Tetragonal BaVNiAs2 from first principles

BaVNiAs2 was derived from BaVNiP2 (I-4m2; itself a constructed crystal) by replacing P by As.

How was it computed?
We optimised the atoms and lattice with plane-wave r2SCAN in our DFT code, keeping the symmetry. For comparison we relaxed it with PBEsol (our DFT code).

Computing times, on virtual CPUs of a shared AMD EPYC server
Method | k-points | One run
r2SCAN (our DFT code) | 10×10×10 | 3.5 min on 1 CPU
PBEsol (our DFT code) | 10×10×10 | 2.2 min on 1 CPU
TM (VASP) | 10×10×10 | not given
r2SCAN (our DFT code, second run) | 10×10×10 | 2.2 min on 1 CPU
PBEsol+DMFT (w2dynamics) | 10×10×10 | not given
One run is the wall time to compute the 5-atom cell from scratch, at fixed geometry with those k-points, plus any analysis of its bands, orbitals and charges, which differs between methods. DMFT's k-points and times are for primitive cells, which can have fewer atoms, and one run covers its bands and all the iterations of its loop.

r2SCAN tends to overstate a metal's moments. Bulk BaVNiAs2 was computed with parallel spins. At its relaxed geometry under PBEsol, one antiparallel start ends within 15 meV per magnetic atom, so the true order is left open. That test may not hold for r2SCAN, which finds much larger moments.

Where are the atoms?
The crystal is tetragonal (I-4m2). Its primitive cell in JSON:
{"lattice_angstrom": [[-2.8383, 0.0, -2.8383], [-2.8383, 0.0, 2.8383], [0.0, 6.5895, -2.8383]], "species": ["As", "As", "V", "Ni", "Ba"], "fractional": [[0.3525, 0.6475, 0.295], [0.6475, 0.3525, 0.705], [0.25, 0.25, 0.5], [0.75, 0.75, 0.5], [0.0, 0.0, 0.0]]}

What does the calculation predict?
Property | r2SCAN | PBEsol
Formation energy (eV/atom) | −0.891 | −0.752
Spin moment per atom (μB) | 0.22 | 0.20
Volume per atom (Å³) | 21.23 | 20.24
Bulk modulus (GPa) | n/a | 73

It has no band gap in r2SCAN, and the states at the Fermi level are mainly V d and Ni d. The machine-learned potential SevenNet-0 disagrees on the bulk modulus, giving 52 GPa. The hybrid HSE06 in our DFT code has no result, as its electronic state failed the program's own checks. The hybrid HSE06 in the program VASP has no result, as it failed a test of convergence. Dynamical mean-field theory (PBEsol+DMFT in w2dynamics; U = 8.5 eV and J = 0.93 eV on Ni d; U = 4.9 eV and J = 0.64 eV on V d; a static U of 2 eV on As p) describes the paramagnet at 600 K. Such results depend on U and J, and some true Mott insulators stay metals. The paramagnet is a metal whose quasiparticles are damped, so its mass enhancement is rough. It has a mass enhancement of 2.0 and unscreened d moments of up to 1.0 μB.

What is known of its stability?
At 0 K, r2SCAN finds no imaginary vibration at the zone centre.